Relaxed surfaces of HgMg4S5 (Cmc21)

Miller indices refer to the conventional cell with roughly a = 20.3 Å, b = 7.0 Å, c = 6.6 Å. A slab's termination, or an adsorbate's site, needn't be the most stable one. Unless it was free, the lattice is the bulk crystal's, which may come from another functional.

A (100) slab (4 Hg, 16 Mg and 20 S atoms), relaxed in r2SCAN with the first 16 atoms held:
40
Lattice="6.5508 0 0 0 7.019 0 0 0 32.5214" pbc="T T F"
S 4.085 1.153 13.233
Mg 6.55 1.163 13.212
S 0.81 5.866 13.233
Mg 3.275 5.856 13.212
Mg 3.279 2.334 15.226
S 0.826 2.379 15.172
S 4.101 4.64 15.172
Mg 0.003 4.685 15.226
Hg 0.002 1.218 17.295
S 3.986 1.245 17.295
S 0.711 5.774 17.295
Hg 3.277 5.801 17.295
Mg 3.279 2.334 19.364
S 0.826 2.379 19.418
S 4.101 4.64 19.418
Mg 0.003 4.685 19.364
S 0.648 2.031 7.057
S 3.924 4.988 7.057
Hg 2.877 2.854 7.561
Hg 6.152 4.165 7.561
Mg 6.523 1.085 9.216
Mg 3.247 5.935 9.216
S 4.065 1.219 9.255
S 0.79 5.8 9.255
S 0.796 2.328 11.198
S 4.071 4.691 11.198
Mg 3.269 2.362 11.259
Mg 6.545 4.657 11.259
Mg 6.532 1.153 21.348
Mg 3.257 5.866 21.348
S 4.064 1.169 21.378
S 0.788 5.85 21.378
S 0.783 2.326 23.36
Mg 3.271 2.356 23.424
S 4.058 4.693 23.36
Mg 6.546 4.663 23.424
Mg 6.305 0.865 24.996
Mg 3.03 6.154 24.996
S 4.015 1.238 25.431
S 0.739 5.781 25.431

A (010) slab (6 Hg, 24 Mg and 30 S atoms), relaxed in r2SCAN:
60
Lattice="6.5508 0 0 0 20.27 0 0 0 22.5867" pbc="T T F"
S 4.086 7.913 6.941
S 4.086 12.357 6.941
S 3.883 0 7.06
S 4.061 4.034 7.127
S 4.061 16.236 7.127
Mg 6.301 8.084 7.698
Mg 6.301 12.186 7.698
Hg 6.147 0 7.826
Mg 6.301 4.048 7.75
Hg 3.483 10.135 7.796
Mg 6.301 16.222 7.75
Mg 3.347 2.038 8.26
Mg 3.34 6.025 8.272
S 0.825 10.135 8.26
Mg 3.34 14.245 8.272
Mg 3.347 18.232 8.26
S 0.885 2.07 8.515
S 0.852 6.077 8.463
S 0.852 14.193 8.463
S 0.885 18.2 8.515
S 4.197 2.09 10.616
S 4.173 6.083 10.633
S 4.045 10.135 10.567
S 4.173 14.187 10.633
S 4.197 18.18 10.616
Mg 0.085 6.065 10.824
Hg 0.024 10.135 10.797
Mg 0.085 14.205 10.824
Mg 0.096 2.014 10.863
Mg 0.096 18.256 10.863
Mg 3.371 8.121 11.723
Mg 3.371 12.149 11.723
Hg 3.299 0 11.79
Mg 3.36 4.07 11.763
Mg 3.36 16.2 11.763
S 0.77 0 12.02
S 0.898 4.052 11.954
S 0.921 8.045 11.971
S 0.921 12.225 11.971
S 0.898 16.218 11.954
S 4.128 4.058 14.123
S 4.16 8.065 14.072
S 4.16 12.205 14.072
S 4.128 16.212 14.123
S 4.1 0 14.327
Mg 0.064 4.11 14.315
Mg 0.071 8.097 14.327
Mg 0.071 12.173 14.327
Mg 0.064 16.16 14.315
Hg 0.208 0 14.791
Mg 3.026 6.087 14.836
Hg 2.872 10.135 14.761
Mg 3.026 14.183 14.836
Mg 3.025 2.051 14.889
Mg 3.025 18.219 14.889
S 0.786 6.101 15.46
S 0.608 10.135 15.527
S 0.786 14.169 15.46
S 0.811 2.222 15.646
S 0.811 18.048 15.646

A (110) slab (4 Hg, 16 Mg and 20 S atoms), relaxed in r2SCAN with the first 16 atoms held:
40
Lattice="6.5508 0 0 0 10.7254 0 0 0 26.674" pbc="T T F"
S 4.101 9.09 11.089
Mg 0.003 9.155 11.113
S 0.711 0.741 11.466
Hg 3.277 0.75 11.491
S 4.085 5.364 12.403
Mg 6.55 5.387 12.405
Mg 3.275 7.635 12.879
S 0.81 7.658 12.881
Hg 0.002 1.547 13.793
S 3.986 1.556 13.818
S 0.826 3.933 14.195
Mg 3.279 3.867 14.17
S 4.085 8.413 15.061
Mg 6.55 8.396 15.077
Mg 3.279 10.683 15.524
S 0.826 10.646 15.584
S 3.869 9.822 7.051
S 0.811 1.803 7.52
Hg 6.129 10.449 7.583
Mg 3.022 1.115 7.948
S 4.042 6.059 8.355
Mg 6.317 6.295 8.834
Mg 3.284 8.284 8.855
S 0.809 8.446 8.909
Mg 0.022 2.374 9.749
S 4.111 2.377 9.691
S 0.822 4.636 10.233
Mg 3.298 4.674 10.156
S 4.107 4.656 16.323
Mg 0.007 4.574 16.442
S 0.802 6.882 16.836
Mg 3.281 6.906 16.877
Hg 2.881 2.901 17.639
S 4.106 0.684 17.723
Mg 0.038 0.801 17.808
S 0.576 3.118 18.281
Mg 6.321 8.026 18.708
S 4.031 7.577 19.066
Mg 3.022 9.706 19.073
S 0.742 10.002 19.553

A (510) slab (6 Hg, 24 Mg and 30 S atoms), relaxed in r2SCAN:
60
Lattice="6.5508 0 0 0 20.2642 0 0 0 22.6382" pbc="T T F"
S 0.637 18.11 6.938
S 0.808 2.166 6.955
S 0.789 6.125 7.144
S 0.792 10.157 7.148
S 0.787 14.174 7.152
Mg 3.011 2.041 7.728
Mg 3.029 6.107 7.76
Mg 3.034 10.137 7.768
Mg 3.031 14.156 7.756
Hg 2.888 18.206 7.779
Hg 0.128 0.046 8.025
Mg 0.061 4.104 8.211
Mg 0.08 8.14 8.249
S 4.145 4.064 8.343
Mg 0.09 12.162 8.286
Mg 0.07 16.159 8.297
S 4.076 0.033 8.495
S 4.142 8.116 8.482
S 4.142 12.15 8.49
S 4.157 16.138 8.526
S 0.787 3.975 10.602
S 0.919 8.215 10.615
S 0.903 12.191 10.668
S 0.9 16.227 10.657
S 0.906 20.244 10.675
Mg 3.37 8.172 10.843
Hg 3.361 4.015 10.877
Mg 3.365 12.159 10.862
Mg 3.363 16.198 10.866
Mg 3.347 20.215 10.851
Mg 0.094 1.966 11.795
Hg 0.085 6.123 11.761
Mg 0.072 10.187 11.787
Mg 0.088 14.204 11.773
Mg 0.09 18.244 11.777
S 4.195 1.923 12.023
S 4.062 6.163 12.037
S 4.182 10.158 11.963
S 4.176 14.175 11.981
S 4.179 18.211 11.97
S 0.8 10.105 14.143
S 0.881 14.264 14.112
S 0.866 18.252 14.148
S 0.867 2.022 14.156
S 0.869 6.074 14.295
Mg 3.346 14.243 14.341
Mg 3.355 1.998 14.389
Mg 3.336 6.034 14.427
Mg 3.365 18.24 14.353
Hg 3.403 10.092 14.613
Mg 6.309 0.001 14.87
Mg 6.305 4.031 14.878
Mg 6.287 8.097 14.91
Hg 6.163 12.196 14.86
Mg 6.306 16.246 14.882
S 4.064 4.013 15.495
S 4.062 16.228 15.486
S 4.067 20.245 15.491
S 4.083 7.972 15.683
S 3.912 12.292 15.7

A (100) slab (4 Hg, 16 Mg and 20 S atoms), relaxed in r2SCAN:
40
Lattice="6.5508 0 0 0 7.019 0 0 0 32.6204" pbc="T T F"
S 0.797 2.274 7.113
S 4.072 4.745 7.113
Mg 3.076 2.658 7.567
Mg 6.351 4.361 7.567
Mg 0.041 1.15 9.101
S 4.132 1.157 9.134
S 0.856 5.862 9.134
Mg 3.317 5.87 9.101
S 0.722 2.236 11.217
S 3.997 4.783 11.217
Hg 3.296 2.313 11.287
Hg 0.021 4.706 11.287
Mg 0.032 1.176 13.3
Mg 3.307 5.843 13.3
S 4.133 1.128 13.386
S 0.857 5.891 13.386
S 0.837 2.355 15.297
Mg 3.299 2.35 15.336
Mg 0.024 4.669 15.336
S 4.113 4.664 15.297
Mg 0.024 1.159 17.285
S 4.113 1.154 17.323
S 0.837 5.865 17.323
Mg 3.299 5.86 17.285
S 0.857 2.381 19.235
S 4.133 4.638 19.235
Mg 3.307 2.333 19.32
Mg 0.032 4.686 19.32
Hg 0.021 1.197 21.333
Hg 3.296 5.822 21.333
S 3.997 1.273 21.404
S 0.722 5.746 21.404
S 0.856 2.352 23.487
Mg 3.317 2.36 23.52
Mg 0.041 4.659 23.52
S 4.132 4.667 23.487
Mg 6.351 0.852 25.053
Mg 3.076 6.167 25.053
S 4.072 1.236 25.508
S 0.797 5.783 25.508

A (100) slab (6 Hg, 24 Mg and 30 S atoms), relaxed in r2SCAN with the first 20 atoms held:
60
Lattice="6.5508 0 0 0 7.019 0 0 0 42.6564" pbc="T T F"
Hg 0.002 1.218 17.295
S 3.986 1.245 17.295
S 0.711 5.774 17.295
Hg 3.277 5.801 17.295
Mg 3.279 2.334 19.364
S 0.826 2.379 19.418
S 4.101 4.64 19.418
Mg 0.003 4.685 19.364
S 4.085 1.153 21.357
Mg 6.55 1.163 21.378
S 0.81 5.866 21.357
Mg 3.275 5.856 21.378
Mg 3.275 2.347 23.347
Mg 6.55 4.672 23.347
S 0.81 2.356 23.368
S 4.085 4.663 23.368
S 4.101 1.131 25.307
S 0.826 5.888 25.307
Mg 0.003 1.176 25.361
Mg 3.279 5.843 25.361
S 0.66 2.045 7.06
S 3.936 4.974 7.06
Hg 2.902 2.832 7.582
Hg 6.178 4.187 7.582
Mg 6.539 1.094 9.211
Mg 3.263 5.925 9.211
S 4.081 1.21 9.27
S 0.806 5.809 9.27
S 0.809 2.329 11.199
S 4.085 4.69 11.199
Mg 3.282 2.361 11.27
Mg 0.007 4.658 11.27
Mg 0.008 1.158 13.206
S 4.095 1.157 13.246
S 0.82 5.862 13.246
Mg 3.284 5.861 13.206
Mg 3.282 2.337 15.231
S 0.834 2.38 15.164
S 4.109 4.639 15.164
Mg 0.007 4.682 15.231
S 0.696 2.252 27.441
Hg 3.267 2.3 27.427
Hg 6.543 4.719 27.427
S 3.971 4.767 27.441
S 4.101 1.128 29.55
Mg 0 1.177 29.524
Mg 3.276 5.842 29.524
S 0.826 5.891 29.55
S 0.795 2.345 31.527
Mg 3.265 2.351 31.486
S 4.071 4.674 31.527
Mg 6.54 4.668 31.486
S 4.066 1.181 33.501
S 0.791 5.838 33.501
Mg 0.001 1.155 33.57
Mg 3.277 5.864 33.57
Mg 3.039 2.643 35.138
Mg 6.315 4.376 35.138
S 0.748 2.273 35.576
S 4.023 4.746 35.576
